Relaxed structures: R-3m RbSmO2(10-14) on F-43m GaAs(111)B

4 cells of RbSmO2(10-14) on 8 of GaAs(111)B, with [20-2-1] along [10-1]; the film is strained by +3.8% and −3.1% in the plane and −0.2% along its normal. The learned potential PET-MAD placed the film on the substrate, for up to three pairs of terminations. DFT then relaxed up to 6 Å on each side of the interface, with the rest of the substrate held and the rest of the film rigid, and the same atoms of each slab alone.

The interface (56 As, 56 Ga, 56 O, 28 Rb and 28 Sm atoms), relaxed in r2SCAN+rVV10:
224
Lattice="7.9899 0 0 0 13.8389 0 0 0 51.84" pbc="T T F"
Ga 3.992 2.481 6.508
Ga 2.153 5.671 6.505
Ga 5.836 5.673 6.509
Ga 7.987 9.4 6.508
Ga 1.841 12.592 6.509
Ga 6.148 12.59 6.505
As 7.987 0.291 6.592
As 1.741 3.31 6.589
As 6.244 3.308 6.591
As 3.992 7.21 6.592
As 2.249 10.227 6.591
As 5.736 10.229 6.589
As 0 6.915 6.652
As 3.995 13.834 6.652
Ga 0.002 0.004 9.074
Ga 3.998 -0.001 9.148
Ga 1.993 3.455 9.071
Ga 5.999 3.454 9.074
Ga 0.003 6.918 9.148
Ga 3.997 6.924 9.074
Ga 2.004 10.374 9.074
Ga 5.988 10.374 9.071
As 1.993 1.155 9.938
As 6.001 1.155 9.939
As 0.002 4.604 9.938
As 3.996 4.611 9.928
As 2.006 8.074 9.939
As 5.988 8.075 9.938
As 0.001 11.53 9.928
As 3.997 11.524 9.938
Ga 1.998 1.153 12.375
Ga 5.992 1.153 12.375
Ga 0 4.613 12.375
Ga 3.995 4.613 12.375
Ga 1.998 8.073 12.375
Ga 5.992 8.073 12.375
Ga 0 11.532 12.375
Ga 3.995 11.532 12.375
As 0 2.307 13.19
As 3.995 2.307 13.19
As 1.998 5.766 13.19
As 5.992 5.766 13.19
As 0 9.226 13.19
As 3.995 9.226 13.19
As 1.998 12.686 13.19
As 5.992 12.686 13.19
Ga 0 2.307 15.637
Ga 3.995 2.307 15.637
Ga 1.998 5.766 15.637
Ga 5.992 5.766 15.637
Ga 0 9.226 15.637
Ga 3.995 9.226 15.637
Ga 1.998 12.686 15.637
Ga 5.992 12.686 15.637
As 0 0 16.452
As 3.995 0 16.452
As 1.998 3.46 16.452
As 5.992 3.46 16.452
As 0 6.919 16.452
As 3.995 6.919 16.452
As 1.998 10.379 16.452
As 5.992 10.379 16.452
Ga 0 0 18.898
Ga 3.995 0 18.898
Ga 1.998 3.46 18.898
Ga 5.992 3.46 18.898
Ga 0 6.919 18.898
Ga 3.995 6.919 18.898
Ga 1.998 10.379 18.898
Ga 5.992 10.379 18.898
As 1.998 1.153 19.714
As 5.992 1.153 19.714
As 0 4.613 19.714
As 3.995 4.613 19.714
As 1.998 8.073 19.714
As 5.992 8.073 19.714
As 0 11.532 19.714
As 3.995 11.532 19.714
Ga 1.998 1.153 22.16
Ga 5.992 1.153 22.16
Ga 0 4.613 22.16
Ga 3.995 4.613 22.16
Ga 1.998 8.073 22.16
Ga 5.992 8.073 22.16
Ga 0 11.532 22.16
Ga 3.995 11.532 22.16
As 7.984 2.309 22.731
As 7.984 9.228 22.731
As 1.993 5.766 23.045
As 6.008 5.763 23.044
As 1.993 12.686 23.045
As 6.008 12.682 23.044
As 4.007 2.311 23.059
As 4.007 9.23 23.059
Ga 7.952 2.288 25.049
Ga 7.952 9.207 25.049
Ga 6.01 5.799 25.54
Ga 2.074 5.861 25.542
Ga 6.01 12.719 25.54
Ga 2.074 12.781 25.542
Ga 4.07 2.164 25.565
Ga 4.07 9.083 25.566
As 1.921 3.392 26.16
As 1.921 10.311 26.16
As 0.035 0.156 26.324
As 0.035 7.075 26.324
As 6.146 3.424 26.373
As 6.146 10.344 26.373
As 4.071 6.855 26.555
As 4.071 13.775 26.556
Ga 0.202 2.345 27.645
Ga 0.202 9.265 27.645
Rb 2.723 4.13 29.406
Rb 2.723 11.049 29.406
Rb 2.568 0.555 29.521
O 0.089 2.291 29.459
Rb 2.568 7.474 29.521
O 0.089 9.211 29.459
Sm 6.415 0.479 29.833
O 7.943 5.741 29.822
Sm 6.415 7.398 29.833
O 7.943 12.661 29.822
Sm 6.457 4.058 29.887
Sm 6.457 10.978 29.887
O 4.918 2.284 30.076
O 4.909 5.722 30.083
O 4.918 9.204 30.076
O 4.909 12.641 30.083
O 6.331 0.556 32.101
O 6.331 7.476 32.101
O 6.338 3.997 32.152
O 6.338 10.916 32.152
Rb 0.838 2.28 32.274
Rb 0.838 9.2 32.274
Sm 4.705 2.278 32.358
Rb 0.795 5.74 32.365
Sm 4.702 5.738 32.401
Sm 4.705 9.197 32.358
Rb 0.795 12.659 32.365
Sm 4.702 12.658 32.401
O 3.152 0.544 32.577
O 3.153 4.014 32.575
O 3.152 7.463 32.577
O 3.153 10.933 32.575
O 4.525 2.33 34.759
O 4.525 5.79 34.759
O 4.525 9.25 34.759
O 4.525 12.709 34.759
Sm 2.993 0.518 34.956
Rb 6.986 0.519 34.958
Sm 2.993 3.978 34.956
Rb 6.986 3.979 34.958
Sm 2.993 7.438 34.956
Rb 6.986 7.439 34.958
Sm 2.993 10.898 34.956
Rb 6.986 10.898 34.958
O 1.458 2.168 35.154
O 1.458 5.628 35.154
O 1.458 9.087 35.154
O 1.458 12.547 35.154
O 2.806 0.601 37.365
O 2.806 4.06 37.365
O 2.806 7.52 37.365
O 2.806 10.98 37.365
Sm 1.274 2.248 37.562
Rb 5.267 2.249 37.564
Sm 1.274 5.708 37.562
Rb 5.267 5.709 37.564
Sm 1.274 9.168 37.562
Rb 5.267 9.168 37.564
Sm 1.274 12.627 37.562
Rb 5.267 12.628 37.564
O 7.729 0.438 37.76
O 7.729 3.898 37.76
O 7.729 7.357 37.76
O 7.729 10.817 37.76
O 1.087 2.33 39.971
O 1.087 5.79 39.971
O 1.087 9.25 39.971
O 1.087 12.709 39.971
Rb 3.548 0.519 40.17
Sm 7.545 0.518 40.168
Rb 3.548 3.979 40.17
Sm 7.545 3.978 40.168
Rb 3.548 7.439 40.17
Sm 7.545 7.438 40.168
Rb 3.548 10.898 40.17
Sm 7.545 10.898 40.168
O 6.01 2.168 40.366
O 6.01 5.628 40.366
O 6.01 9.087 40.366
O 6.01 12.547 40.366
O 7.397 0.486 42.468
O 7.397 3.946 42.468
O 7.397 7.406 42.468
O 7.397 10.865 42.468
Rb 1.778 2.219 42.681
Sm 5.897 2.213 42.698
Rb 1.778 5.678 42.681
Sm 5.897 5.673 42.698
Rb 1.778 9.138 42.681
Sm 5.897 9.133 42.698
Rb 1.778 12.598 42.681
Sm 5.897 12.592 42.698
O 4.337 0.485 42.859
O 4.337 3.945 42.859
O 4.337 7.404 42.859
O 4.337 10.864 42.859
Sm 4.082 0.485 45.032
O 5.679 2.21 44.957
Sm 4.082 3.944 45.032
O 5.679 5.67 44.957
Sm 4.082 7.404 45.032
O 5.679 9.13 44.957
Sm 4.082 10.864 45.032
O 5.679 12.589 44.957
O 2.679 2.212 45.257
O 2.679 5.672 45.257
O 2.679 9.132 45.257
O 2.679 12.592 45.257
Rb 0.098 0.482 45.483
Rb 0.098 3.942 45.483
Rb 0.098 7.401 45.483
Rb 0.098 10.861 45.483

The strained slab of R-3m RbSmO2(10-14) alone (56 O, 28 Rb and 28 Sm atoms), relaxed in r2SCAN+rVV10:
112
Lattice="7.9899 0 0 0 13.8389 0 0 0 30.24" pbc="T T F"
Rb 2.68 0.553 7.113
Rb 2.683 4.012 7.114
Rb 2.68 7.472 7.113
Rb 2.685 10.932 7.113
O 0.204 2.283 7.296
O 0.204 5.743 7.296
O 0.205 9.202 7.296
O 0.205 12.663 7.296
Sm 6.721 0.553 7.499
Sm 6.721 4.013 7.5
Sm 6.721 7.473 7.499
Sm 6.722 10.932 7.5
O 5.077 2.284 7.585
O 5.077 5.744 7.584
O 5.077 9.204 7.584
O 5.077 12.663 7.584
O 6.48 0.553 9.735
O 6.48 4.013 9.735
O 6.48 7.473 9.735
O 6.48 10.932 9.735
Sm 4.839 2.282 9.908
Sm 4.839 5.742 9.908
Sm 4.839 9.202 9.908
Sm 4.839 12.661 9.908
Rb 0.954 2.28 9.951
Rb 0.953 5.74 9.952
Rb 0.953 9.2 9.952
Rb 0.953 12.659 9.952
O 3.293 0.552 10.114
O 3.293 4.012 10.114
O 3.293 7.472 10.114
O 3.293 10.932 10.114
O 4.683 2.332 12.318
O 4.683 5.792 12.318
O 4.683 9.251 12.318
O 4.683 12.711 12.318
Sm 3.15 0.52 12.515
Rb 7.144 0.521 12.517
Sm 3.15 3.98 12.515
Rb 7.144 3.981 12.517
Sm 3.15 7.439 12.515
Rb 7.144 7.44 12.517
Sm 3.15 10.899 12.515
Rb 7.144 10.9 12.517
O 1.615 2.169 12.713
O 1.615 5.629 12.713
O 1.615 9.089 12.713
O 1.615 12.549 12.713
O 2.964 0.602 14.924
O 2.964 4.062 14.924
O 2.964 7.521 14.924
O 2.964 10.981 14.924
Sm 1.431 2.25 15.121
Rb 5.425 2.251 15.123
Sm 1.431 5.71 15.121
Rb 5.425 5.71 15.123
Sm 1.431 9.169 15.121
Rb 5.425 9.17 15.123
Sm 1.431 12.629 15.121
Rb 5.425 12.63 15.123
O 7.886 0.439 15.319
O 7.886 3.899 15.319
O 7.886 7.359 15.319
O 7.886 10.819 15.319
O 1.245 2.332 17.53
O 1.245 5.792 17.53
O 1.245 9.251 17.53
O 1.245 12.711 17.53
Rb 3.706 0.521 17.729
Sm 7.702 0.52 17.727
Rb 3.706 3.981 17.729
Sm 7.702 3.98 17.727
Rb 3.706 7.44 17.729
Sm 7.702 7.439 17.727
Rb 3.706 10.9 17.729
Sm 7.702 10.899 17.727
O 6.167 2.169 17.925
O 6.167 5.629 17.925
O 6.167 9.089 17.925
O 6.167 12.549 17.925
O 7.555 0.488 20.027
O 7.555 3.947 20.027
O 7.555 7.407 20.027
O 7.555 10.867 20.027
Rb 1.935 2.22 20.24
Rb 1.935 5.68 20.24
Rb 1.935 9.139 20.24
Rb 1.935 12.599 20.24
Sm 6.054 2.215 20.258
Sm 6.054 5.675 20.258
Sm 6.054 9.134 20.258
Sm 6.054 12.594 20.258
O 4.495 0.487 20.419
O 4.495 3.946 20.419
O 4.495 7.406 20.419
O 4.495 10.866 20.419
O 5.837 2.212 22.516
O 5.837 5.671 22.516
O 5.837 9.131 22.516
O 5.837 12.591 22.516
Sm 4.239 0.486 22.591
Sm 4.239 3.946 22.591
Sm 4.239 7.405 22.591
Sm 4.239 10.865 22.591
O 2.836 2.214 22.816
O 2.836 5.674 22.816
O 2.836 9.133 22.816
O 2.836 12.593 22.816
Rb 0.255 0.483 23.043
Rb 0.255 3.943 23.043
Rb 0.255 7.403 23.043
Rb 0.255 10.863 23.043

The interface (56 As, 56 Ga, 56 O, 28 Rb and 28 Sm atoms), relaxed in r2SCAN+rVV10:
224
Lattice="7.9899 0 0 0 13.8389 0 0 0 56" pbc="T T F"
As 5.987 5.761 7.34
As 1.992 12.681 7.34
Ga 5.987 3.704 8.898
Ga 4.208 6.794 8.907
Ga 7.767 6.79 8.909
Ga 1.992 10.624 8.898
Ga 0.213 13.713 8.907
Ga 3.772 13.71 8.909
As 5.984 1.148 9.427
As 1.989 8.068 9.427
Ga 1.994 3.463 9.782
Ga 5.989 10.382 9.782
As 1.994 1.129 10.047
As 7.96 4.619 10.047
As 5.988 8.049 10.047
As 3.965 11.538 10.047
As 4.017 4.624 10.05
As 0.022 11.543 10.05
Ga 5.992 1.155 12.144
Ga 1.997 8.075 12.144
Ga 1.997 1.166 12.468
Ga 0.011 4.606 12.468
Ga 3.985 4.607 12.472
Ga 5.992 8.085 12.468
Ga 4.006 11.526 12.468
Ga 7.98 11.526 12.472
As 0 2.307 13.203
As 3.995 2.307 13.203
As 1.998 5.766 13.203
As 5.992 5.766 13.203
As 0 9.226 13.203
As 3.995 9.226 13.203
As 1.998 12.686 13.203
As 5.992 12.686 13.203
Ga 0 2.307 15.649
Ga 3.995 2.307 15.649
Ga 1.998 5.766 15.649
Ga 5.992 5.766 15.649
Ga 0 9.226 15.649
Ga 3.995 9.226 15.649
Ga 1.998 12.686 15.649
Ga 5.992 12.686 15.649
As 0 0 16.464
As 3.995 0 16.464
As 1.998 3.46 16.464
As 5.992 3.46 16.464
As 0 6.919 16.464
As 3.995 6.919 16.464
As 1.998 10.379 16.464
As 5.992 10.379 16.464
Ga 0 0 18.911
Ga 3.995 0 18.911
Ga 1.998 3.46 18.911
Ga 5.992 3.46 18.911
Ga 0 6.919 18.911
Ga 3.995 6.919 18.911
Ga 1.998 10.379 18.911
Ga 5.992 10.379 18.911
As 1.998 1.153 19.726
As 5.992 1.153 19.726
As 0 4.613 19.726
As 3.995 4.613 19.726
As 1.998 8.073 19.726
As 5.992 8.073 19.726
As 0 11.532 19.726
As 3.995 11.532 19.726
Ga 1.998 1.153 22.173
Ga 5.992 1.153 22.173
Ga 0 4.613 22.173
Ga 3.995 4.613 22.173
Ga 1.998 8.073 22.173
Ga 5.992 8.073 22.173
Ga 0 11.532 22.173
Ga 3.995 11.532 22.173
As 0 2.307 22.988
As 3.995 2.307 22.988
As 1.998 5.766 22.988
As 5.992 5.766 22.988
As 0 9.226 22.988
As 3.995 9.226 22.988
As 1.998 12.686 22.988
As 5.992 12.686 22.988
Ga 0.001 2.289 25.439
Ga 2.01 5.798 25.434
Ga 5.989 5.781 25.434
Ga 3.997 9.22 25.439
Ga 1.976 12.713 25.434
Ga 6.006 12.697 25.433
Ga 4 2.315 25.45
Ga 7.983 9.235 25.453
As 7.98 0.003 26.238
As 1.976 3.494 26.242
As 4.006 6.926 26.214
As 2.017 10.413 26.249
As 6.023 3.478 26.269
As 7.987 6.904 26.282
As 5.965 10.402 26.28
As 3.997 13.819 26.258
Ga 3.996 0.501 28.646
Ga 2.473 3.247 28.611
Ga 4.023 6.936 28.635
Ga 1.497 10.16 28.616
Ga 7.957 0.002 28.669
Ga 5.583 3.218 28.661
Ga 7.975 7.409 28.689
Ga 6.437 10.141 28.672
As 2.087 8.076 29.646
As 1.912 1.161 29.65
As 4.034 4.713 29.731
As 6.048 1.123 29.757
As 5.911 8.056 29.762
As 7.967 11.629 29.793
Rb 2.134 4.165 32.703
Rb 2.255 11.082 32.665
Rb 2.213 0.717 32.961
O 7.666 2.531 33.002
O 7.671 5.944 32.968
Rb 2.191 7.632 32.965
O 7.726 9.42 33.045
O 7.719 12.91 32.985
Sm 6.201 0.791 33.133
Sm 6.154 4.238 33.138
Sm 6.219 7.703 33.135
Sm 6.258 11.152 33.166
O 4.573 2.498 33.301
O 4.582 5.99 33.297
O 4.623 9.447 33.285
O 4.616 12.867 33.279
O 5.995 0.778 35.414
O 5.987 4.239 35.403
O 5.997 7.695 35.42
O 6.018 11.161 35.422
Rb 0.458 2.51 35.635
Sm 4.367 2.507 35.622
Rb 0.459 5.947 35.628
Sm 4.37 5.968 35.621
Sm 4.383 9.428 35.617
Rb 0.481 12.873 35.638
Sm 4.382 12.881 35.616
Rb 0.48 9.427 35.661
O 2.827 0.771 35.833
O 2.816 4.238 35.831
O 2.828 7.704 35.834
O 2.832 11.157 35.825
O 4.205 2.557 38.03
O 4.205 6.016 38.03
O 4.205 9.476 38.03
O 4.205 12.936 38.03
Sm 2.673 0.745 38.227
Rb 6.666 0.746 38.229
Sm 2.673 4.205 38.227
Rb 6.666 4.205 38.229
Sm 2.673 7.664 38.227
Rb 6.666 7.665 38.229
Sm 2.673 11.124 38.227
Rb 6.666 11.125 38.229
O 1.138 2.394 38.425
O 1.138 5.854 38.425
O 1.138 9.314 38.425
O 1.138 12.773 38.425
O 2.486 0.827 40.636
O 2.486 4.287 40.636
O 2.486 7.746 40.636
O 2.486 11.206 40.636
Sm 0.954 2.475 40.833
Rb 4.947 2.475 40.835
Sm 0.954 5.934 40.833
Rb 4.947 5.935 40.835
Sm 0.954 9.394 40.833
Rb 4.947 9.395 40.835
Sm 0.954 12.854 40.833
Rb 4.947 12.855 40.835
O 7.409 0.664 41.031
O 7.409 4.124 41.031
O 7.409 7.584 41.031
O 7.409 11.043 41.031
O 0.767 2.557 43.242
O 0.767 6.016 43.242
O 0.767 9.476 43.242
O 0.767 12.936 43.242
Rb 3.229 0.746 43.441
Sm 7.225 0.745 43.439
Rb 3.229 4.205 43.441
Sm 7.225 4.205 43.439
Rb 3.229 7.665 43.441
Sm 7.225 7.664 43.439
Rb 3.229 11.125 43.441
Sm 7.225 11.124 43.439
O 5.69 2.394 43.637
O 5.69 5.854 43.637
O 5.69 9.314 43.637
O 5.69 12.773 43.637
O 7.078 0.713 45.739
O 7.078 4.172 45.739
O 7.078 7.632 45.739
O 7.078 11.092 45.739
Rb 1.458 2.445 45.952
Sm 5.577 2.44 45.969
Rb 1.458 5.905 45.952
Sm 5.577 5.899 45.969
Rb 1.458 9.364 45.952
Sm 5.577 9.359 45.969
Rb 1.458 12.824 45.952
Sm 5.577 12.819 45.969
O 4.018 0.711 46.13
O 4.018 4.171 46.13
O 4.018 7.631 46.13
O 4.018 11.091 46.13
O 5.359 2.437 48.228
O 5.359 5.896 48.228
O 5.359 9.356 48.228
O 5.359 12.816 48.228
Sm 3.762 0.711 48.303
Sm 3.762 4.171 48.303
Sm 3.762 7.63 48.303
Sm 3.762 11.09 48.303
O 2.359 2.439 48.528
O 2.359 5.899 48.528
O 2.359 9.358 48.528
O 2.359 12.818 48.528
Rb 7.768 0.708 48.755
Rb 7.768 4.168 48.755
Rb 7.768 7.628 48.755
Rb 7.768 11.088 48.755
